Relaxed structures from a DFT study of Nb (Im-3m); in tension along [110]

They can include metastable forms, forms that only their symmetry keeps from distorting, and reference structures, such as a clean host or a free molecule. Many lattices were held, and may come from another functional.

The crystal (Nb), relaxed in r2SCAN with its tensile strain held at 1% and its other strains free:
{"group": "Fmmm", "cell": {"a": 3.302, "b": 4.631, "c": 4.718}, "sites": [["Nb", "4a", 0, 0, 0]]}

The crystal (Nb), relaxed in r2SCAN with its tensile strain held at 2.5% and its other strains free:
{"group": "Fmmm", "cell": {"a": 3.308, "b": 4.558, "c": 4.788}, "sites": [["Nb", "4a", 0, 0, 0]]}

The crystal (Nb), relaxed in r2SCAN with its tensile strain held at 5% and its other strains free:
{"group": "Fmmm", "cell": {"a": 3.305, "b": 4.474, "c": 4.905}, "sites": [["Nb", "4a", 0, 0, 0]]}

The crystal (Nb), relaxed in r2SCAN with its tensile strain held at 1.75% and its other strains free:
{"group": "Fmmm", "cell": {"a": 3.303, "b": 4.598, "c": 4.753}, "sites": [["Nb", "4a", 0, 0, 0]]}

The crystal (Nb), relaxed in r2SCAN with its tensile strain held at 7.5% and its other strains free:
{"group": "Fmmm", "cell": {"a": 3.28, "b": 4.439, "c": 5.022}, "sites": [["Nb", "4a", 0, 0, 0]]}

The crystal (Nb), relaxed in r2SCAN with its tensile strain held at 10% and its other strains free:
{"group": "Fmmm", "cell": {"a": 3.258, "b": 4.41, "c": 5.139}, "sites": [["Nb", "4a", 0, 0, 0]]}

The crystal (Nb), relaxed in r2SCAN with its tensile strain held at 12.5% and its other strains free:
{"group": "Fmmm", "cell": {"a": 3.24, "b": 4.385, "c": 5.256}, "sites": [["Nb", "4a", 0, 0, 0]]}

The crystal (Nb), relaxed in r2SCAN with its tensile strain held at 15% and its other strains free:
{"group": "Fmmm", "cell": {"a": 3.222, "b": 4.367, "c": 5.372}, "sites": [["Nb", "4a", 0, 0, 0]]}

The crystal (Nb), relaxed in r2SCAN with its tensile strain held at 17.5% and its other strains free:
{"group": "Fmmm", "cell": {"a": 3.205, "b": 4.356, "c": 5.489}, "sites": [["Nb", "4a", 0, 0, 0]]}

The crystal (Nb), relaxed in r2SCAN with its tensile strain held at 20% and its other strains free:
{"group": "Fmmm", "cell": {"a": 3.182, "b": 4.354, "c": 5.606}, "sites": [["Nb", "4a", 0, 0, 0]]}

The crystal (Nb), relaxed in r2SCAN with its tensile strain held at 22.5% and its other strains free:
{"group": "Fmmm", "cell": {"a": 3.163, "b": 4.352, "c": 5.723}, "sites": [["Nb", "4a", 0, 0, 0]]}

The crystal (Nb), relaxed in r2SCAN with its tensile strain held at 25% and its other strains free:
{"group": "Fmmm", "cell": {"a": 3.138, "b": 4.355, "c": 5.84}, "sites": [["Nb", "4a", 0, 0, 0]]}

The crystal (Nb), relaxed in r2SCAN with its tensile strain held at 27.5% and its other strains free:
{"group": "Fmmm", "cell": {"a": 3.122, "b": 4.352, "c": 5.956}, "sites": [["Nb", "4a", 0, 0, 0]]}

The crystal (Nb), relaxed in r2SCAN with its tensile strain held at 30% and its other strains free:
{"group": "Fmmm", "cell": {"a": 3.109, "b": 4.35, "c": 6.073}, "sites": [["Nb", "4a", 0, 0, 0]]}

The crystal (Nb), relaxed in r2SCAN with its tensile strain held at 32.5% and its other strains free:
{"group": "Fmmm", "cell": {"a": 3.094, "b": 4.349, "c": 6.19}, "sites": [["Nb", "4a", 0, 0, 0]]}

The crystal (Nb), relaxed in r2SCAN with its tensile strain held at 35% and its other strains free:
{"group": "Fmmm", "cell": {"a": 3.08, "b": 4.346, "c": 6.307}, "sites": [["Nb", "4a", 0, 0, 0]]}

The crystal (Nb), relaxed in r2SCAN with its tensile strain held at 40% and its other strains free:
{"group": "Fmmm", "cell": {"a": 3.058, "b": 4.341, "c": 6.54}, "sites": [["Nb", "4a", 0, 0, 0]]}

The crystal (Nb), relaxed in r2SCAN with its tensile strain held at 42.5% and its other strains free:
{"group": "Fmmm", "cell": {"a": 3.05, "b": 4.34, "c": 6.657}, "sites": [["Nb", "4a", 0, 0, 0]]}

The crystal (Nb), relaxed in r2SCAN with its tensile strain held at 45% and its other strains free:
{"group": "Fmmm", "cell": {"a": 3.042, "b": 4.336, "c": 6.774}, "sites": [["Nb", "4a", 0, 0, 0]]}

The crystal (Nb), relaxed in r2SCAN with its tensile strain held at 37.5% and its other strains free:
{"group": "Fmmm", "cell": {"a": 3.067, "b": 4.342, "c": 6.424}, "sites": [["Nb", "4a", 0, 0, 0]]}

The crystal (Nb), relaxed in r2SCAN with its tensile strain held at 3.75% and its other strains free:
{"group": "Fmmm", "cell": {"a": 3.312, "b": 4.502, "c": 4.847}, "sites": [["Nb", "4a", 0, 0, 0]]}

The crystal (Nb), relaxed in r2SCAN with its tensile strain held at 3.12% and its other strains free:
{"group": "Fmmm", "cell": {"a": 3.313, "b": 4.524, "c": 4.817}, "sites": [["Nb", "4a", 0, 0, 0]]}

The crystal (Nb), relaxed in PBEsol with its tensile strain held at 1% and its other strains free:
{"group": "Fmmm", "cell": {"a": 3.269, "b": 4.592, "c": 4.674}, "sites": [["Nb", "4a", 0, 0, 0]]}

The crystal (Nb), relaxed in PBEsol with its tensile strain held at 2.5% and its other strains free:
{"group": "Fmmm", "cell": {"a": 3.273, "b": 4.523, "c": 4.743}, "sites": [["Nb", "4a", 0, 0, 0]]}

The crystal (Nb), relaxed in PBEsol with its tensile strain held at 5% and its other strains free:
{"group": "Fmmm", "cell": {"a": 3.266, "b": 4.449, "c": 4.859}, "sites": [["Nb", "4a", 0, 0, 0]]}

The crystal (Nb), relaxed in PBEsol with its tensile strain held at 1.75% and its other strains free:
{"group": "Fmmm", "cell": {"a": 3.27, "b": 4.56, "c": 4.708}, "sites": [["Nb", "4a", 0, 0, 0]]}

The crystal (Nb), relaxed in PBEsol with its tensile strain held at 7.5% and its other strains free:
{"group": "Fmmm", "cell": {"a": 3.243, "b": 4.411, "c": 4.975}, "sites": [["Nb", "4a", 0, 0, 0]]}

The crystal (Nb), relaxed in PBEsol with its tensile strain held at 10% and its other strains free:
{"group": "Fmmm", "cell": {"a": 3.224, "b": 4.381, "c": 5.09}, "sites": [["Nb", "4a", 0, 0, 0]]}

The crystal (Nb), relaxed in PBEsol with its tensile strain held at 12.5% and its other strains free:
{"group": "Fmmm", "cell": {"a": 3.207, "b": 4.356, "c": 5.206}, "sites": [["Nb", "4a", 0, 0, 0]]}

The crystal (Nb), relaxed in PBEsol with its tensile strain held at 15% and its other strains free:
{"group": "Fmmm", "cell": {"a": 3.189, "b": 4.338, "c": 5.322}, "sites": [["Nb", "4a", 0, 0, 0]]}

The crystal (Nb), relaxed in PBEsol with its tensile strain held at 17.5% and its other strains free:
{"group": "Fmmm", "cell": {"a": 3.172, "b": 4.327, "c": 5.437}, "sites": [["Nb", "4a", 0, 0, 0]]}

The crystal (Nb), relaxed in PBEsol with its tensile strain held at 20% and its other strains free:
{"group": "Fmmm", "cell": {"a": 3.15, "b": 4.325, "c": 5.553}, "sites": [["Nb", "4a", 0, 0, 0]]}

The crystal (Nb), relaxed in PBEsol with its tensile strain held at 22.5% and its other strains free:
{"group": "Fmmm", "cell": {"a": 3.129, "b": 4.325, "c": 5.669}, "sites": [["Nb", "4a", 0, 0, 0]]}

The crystal (Nb), relaxed in PBEsol with its tensile strain held at 25% and its other strains free:
{"group": "Fmmm", "cell": {"a": 3.105, "b": 4.329, "c": 5.784}, "sites": [["Nb", "4a", 0, 0, 0]]}

The crystal (Nb), relaxed in PBEsol with its tensile strain held at 27.5% and its other strains free:
{"group": "Fmmm", "cell": {"a": 3.087, "b": 4.33, "c": 5.9}, "sites": [["Nb", "4a", 0, 0, 0]]}

The crystal (Nb), relaxed in PBEsol with its tensile strain held at 30% and its other strains free:
{"group": "Fmmm", "cell": {"a": 3.067, "b": 4.338, "c": 6.016}, "sites": [["Nb", "4a", 0, 0, 0]]}

The crystal (Nb), relaxed in PBEsol with its tensile strain held at 32.5% and its other strains free:
{"group": "Fmmm", "cell": {"a": 3.052, "b": 4.333, "c": 6.131}, "sites": [["Nb", "4a", 0, 0, 0]]}

The crystal (Nb), relaxed in PBEsol with its tensile strain held at 35% and its other strains free:
{"group": "Fmmm", "cell": {"a": 3.039, "b": 4.331, "c": 6.247}, "sites": [["Nb", "4a", 0, 0, 0]]}

The crystal (Nb), relaxed in PBEsol with its tensile strain held at 37.5% and its other strains free:
{"group": "Fmmm", "cell": {"a": 3.033, "b": 4.321, "c": 6.363}, "sites": [["Nb", "4a", 0, 0, 0]]}

The crystal (Nb), relaxed in PBEsol with its tensile strain held at 42.5% and its other strains free:
{"group": "Fmmm", "cell": {"a": 3.017, "b": 4.318, "c": 6.594}, "sites": [["Nb", "4a", 0, 0, 0]]}

The crystal (Nb), relaxed in PBEsol with its tensile strain held at 45% and its other strains free:
{"group": "Fmmm", "cell": {"a": 3.005, "b": 4.322, "c": 6.71}, "sites": [["Nb", "4a", 0, 0, 0]]}

The crystal (Nb), relaxed in PBEsol with its tensile strain held at 47.5% and its other strains free:
{"group": "Fmmm", "cell": {"a": 3.003, "b": 4.315, "c": 6.825}, "sites": [["Nb", "4a", 0, 0, 0]]}

The crystal (Nb), relaxed in PBEsol with its tensile strain held at 40% and its other strains free:
{"group": "Fmmm", "cell": {"a": 3.024, "b": 4.322, "c": 6.478}, "sites": [["Nb", "4a", 0, 0, 0]]}

The crystal (Nb), relaxed in RPBE with its tensile strain held at 1% and its other strains free:
{"group": "Fmmm", "cell": {"a": 3.326, "b": 4.672, "c": 4.755}, "sites": [["Nb", "4a", 0, 0, 0]]}

The crystal (Nb), relaxed in RPBE with its tensile strain held at 2.5% and its other strains free:
{"group": "Fmmm", "cell": {"a": 3.327, "b": 4.61, "c": 4.826}, "sites": [["Nb", "4a", 0, 0, 0]]}

The crystal (Nb), relaxed in RPBE with its tensile strain held at 5% and its other strains free:
{"group": "Fmmm", "cell": {"a": 3.322, "b": 4.528, "c": 4.944}, "sites": [["Nb", "4a", 0, 0, 0]]}

The crystal (Nb), relaxed in RPBE with its tensile strain held at 7.5% and its other strains free:
{"group": "Fmmm", "cell": {"a": 3.297, "b": 4.493, "c": 5.061}, "sites": [["Nb", "4a", 0, 0, 0]]}

The crystal (Nb), relaxed in RPBE with its tensile strain held at 10% and its other strains free:
{"group": "Fmmm", "cell": {"a": 3.275, "b": 4.465, "c": 5.179}, "sites": [["Nb", "4a", 0, 0, 0]]}

The crystal (Nb), relaxed in RPBE with its tensile strain held at 12.5% and its other strains free:
{"group": "Fmmm", "cell": {"a": 3.256, "b": 4.442, "c": 5.297}, "sites": [["Nb", "4a", 0, 0, 0]]}

The crystal (Nb), relaxed in RPBE with its tensile strain held at 15% and its other strains free:
{"group": "Fmmm", "cell": {"a": 3.238, "b": 4.425, "c": 5.414}, "sites": [["Nb", "4a", 0, 0, 0]]}

The crystal (Nb), relaxed in RPBE with its tensile strain held at 17.5% and its other strains free:
{"group": "Fmmm", "cell": {"a": 3.221, "b": 4.414, "c": 5.532}, "sites": [["Nb", "4a", 0, 0, 0]]}

The crystal (Nb), relaxed in RPBE with its tensile strain held at 20% and its other strains free:
{"group": "Fmmm", "cell": {"a": 3.197, "b": 4.412, "c": 5.65}, "sites": [["Nb", "4a", 0, 0, 0]]}

The crystal (Nb), relaxed in RPBE with its tensile strain held at 22.5% and its other strains free:
{"group": "Fmmm", "cell": {"a": 3.178, "b": 4.412, "c": 5.768}, "sites": [["Nb", "4a", 0, 0, 0]]}

The crystal (Nb), relaxed in RPBE with its tensile strain held at 25% and its other strains free:
{"group": "Fmmm", "cell": {"a": 3.153, "b": 4.416, "c": 5.885}, "sites": [["Nb", "4a", 0, 0, 0]]}

The crystal (Nb), relaxed in RPBE with its tensile strain held at 27.5% and its other strains free:
{"group": "Fmmm", "cell": {"a": 3.137, "b": 4.414, "c": 6.003}, "sites": [["Nb", "4a", 0, 0, 0]]}

The crystal (Nb), relaxed in RPBE with its tensile strain held at 30% and its other strains free:
{"group": "Fmmm", "cell": {"a": 3.123, "b": 4.414, "c": 6.121}, "sites": [["Nb", "4a", 0, 0, 0]]}

The crystal (Nb), relaxed in RPBE with its tensile strain held at 32.5% and its other strains free:
{"group": "Fmmm", "cell": {"a": 3.11, "b": 4.407, "c": 6.238}, "sites": [["Nb", "4a", 0, 0, 0]]}

The crystal (Nb), relaxed in RPBE with its tensile strain held at 35% and its other strains free:
{"group": "Fmmm", "cell": {"a": 3.096, "b": 4.407, "c": 6.356}, "sites": [["Nb", "4a", 0, 0, 0]]}

The crystal (Nb), relaxed in RPBE with its tensile strain held at 40% and its other strains free:
{"group": "Fmmm", "cell": {"a": 3.079, "b": 4.402, "c": 6.591}, "sites": [["Nb", "4a", 0, 0, 0]]}

The crystal (Nb), relaxed in RPBE with its tensile strain held at 42.5% and its other strains free:
{"group": "Fmmm", "cell": {"a": 3.07, "b": 4.399, "c": 6.709}, "sites": [["Nb", "4a", 0, 0, 0]]}

The crystal (Nb), relaxed in RPBE with its tensile strain held at 45% and its other strains free:
{"group": "Fmmm", "cell": {"a": 3.063, "b": 4.396, "c": 6.827}, "sites": [["Nb", "4a", 0, 0, 0]]}

The crystal (Nb), relaxed in RPBE with its tensile strain held at 37.5% and its other strains free:
{"group": "Fmmm", "cell": {"a": 3.086, "b": 4.403, "c": 6.474}, "sites": [["Nb", "4a", 0, 0, 0]]}
